Relaxed structures: P-4m2 Ga2AsP(112) [zincblende (110)] on F-43m GaN(110)

1 cell of Ga2AsP(112) on 3 of GaN(110), with [1-10] along [1-1-2]; the film is strained by −0.5% and −0.7% in the plane and +0.5% along its normal. The learned potential PET-MAD placed the film on the substrate, for up to three pairs of terminations. DFT then relaxed up to 6 Å on each side of the interface, with the rest of the substrate held and the rest of the film rigid, and the same atoms of each slab alone.

The strained slab of P-4m2 Ga2AsP(112) [zincblende (110)] alone (12 As, 24 Ga and 12 P atoms), relaxed in r2SCAN+rVV10:
48
Lattice="3.1795 4.4965 0 -6.359 4.4965 0 0 0 35.84" pbc="T T F"
As -2.344 5.841 6.804
P 0.741 3.594 6.923
Ga -1.49 3.717 7.534
Ga -4.635 6.072 7.495
Ga 1.452 4.599 8.951
Ga -1.688 6.761 9.002
P -2.506 2.324 9.094
As -5.661 4.564 9.055
Ga -1.709 3.48 11.017
As 0.714 3.464 11.003
P -2.487 5.71 11.006
Ga -4.853 5.668 11.08
As -2.483 2.325 12.992
Ga 1.496 4.54 13.034
P -5.676 4.567 12.999
Ga -1.718 6.831 12.955
Ga -4.889 5.702 14.925
Ga -1.675 3.41 15.005
P 0.691 3.437 14.969
As -2.475 5.692 14.962
P -2.481 2.307 16.939
As -5.646 4.562 16.932
Ga 1.478 4.572 16.895
Ga -1.667 6.777 16.975
Ga -1.694 3.442 18.865
As 0.721 3.432 18.902
Ga -4.839 5.647 18.945
P -2.472 5.673 18.909
Ga -1.685 6.808 20.836
As -2.45 2.302 20.872
P -5.644 4.544 20.88
Ga 1.528 4.517 20.915
P 0.723 3.414 22.85
Ga -4.857 5.678 22.806
As -2.442 5.669 22.843
Ga -1.643 3.387 22.885
P -2.436 2.306 24.837
As -5.614 4.575 24.823
Ga 1.499 4.558 24.767
Ga -1.62 6.79 24.818
P -2.438 5.661 26.745
Ga -1.702 3.418 26.84
As 0.725 3.422 26.782
Ga -4.792 5.646 26.877
Ga 1.8 4.883 28.349
Ga -1.463 7.084 28.312
P -5.503 4.651 28.91
As -2.356 2.472 29.029
